Relaxed point defects in Ca2Pt2Ga (C2/c)

Each is one defect in a periodic cell, named by the atoms that it adds and removes. Nearby atoms may have rearranged, and its site needn't be the most stable one. Unless it was free, the lattice is the bulk crystal's, which may come from another functional.

One Ca vacancy (Ca23Ga12Pt24), relaxed in LDA:
59
Lattice="3.1396 -8.3056 7.4747 -6.2792 0 -14.9494 3.3607 0 -14.9687" pbc="T T T"
Ca -2.573 -0.754 -25.045
Ca -0.976 -3.5 -23.574
Pt -1.029 -0.733 -22.463
Pt -3.349 -2.02 -22.414
Ga -0.159 -4.859 -20.563
Ca -1.8 -2.009 -19.812
Pt -1.868 -4.802 -18.744
Pt 0.647 -0.74 -18.653
Pt 0.668 -6.27 -18.638
Ca 0.592 -3.532 -17.591
Ca -4.252 -0.781 -17.6
Ga -1.038 -6.259 -16.839
Ga -1.018 -0.713 -16.812
Ca 2.187 -6.296 -16.079
Ca -2.642 -3.553 -16.091
Ca 2.267 -0.687 -16.009
Pt 2.102 -3.523 -15.009
Pt -4.991 -2.068 -14.958
Pt -2.699 -0.819 -14.993
Pt -0.206 -4.8 -14.935
Ca -0.277 -2.012 -13.858
Ca -0.273 -7.55 -13.828
Ga 2.94 -7.589 -13.075
Ga -1.878 -4.817 -13.086
Ga 2.95 -2.085 -13.132
Ca -3.548 -1.918 -12.365
Ca 1.327 -4.784 -12.336
Pt -3.567 -4.762 -11.263
Pt 1.285 -2.007 -11.27
Pt 1.256 -7.567 -11.217
Pt -1.053 -6.28 -11.18
Pt 3.768 -3.499 -11.215
Pt -1.022 -0.746 -11.216
Ca 3.667 -6.278 -10.076
Ca -1.127 -3.52 -10.119
Ga -2.754 -6.231 -9.359
Ga 2.085 -3.483 -9.366
Ga -2.713 -0.697 -9.361
Ca 0.492 -0.758 -8.606
Ca 0.319 -6.379 -8.459
Pt 5.219 -6.196 -7.542
Pt -1.951 -4.729 -7.494
Pt 0.414 -3.511 -7.525
Pt 2.935 -7.557 -7.449
Ca 2.864 -4.781 -6.395
Ca -1.951 -2.003 -6.363
Ga 1.244 -7.615 -5.622
Ga 1.245 -2.057 -5.62
Ca 4.628 -7.557 -4.959
Ca -0.384 -4.844 -4.937
Pt -0.414 -2.033 -3.757
Pt -0.414 -7.544 -3.75
Pt 2.09 -3.533 -3.739
Ca 2.04 -6.324 -2.67
Ga 0.422 -3.515 -1.887
Pt 1.256 -7.565 0.031
Pt 3.569 -6.289 -0.035
Ca 1.199 -4.771 1.1
Ca 2.782 -7.533 2.639
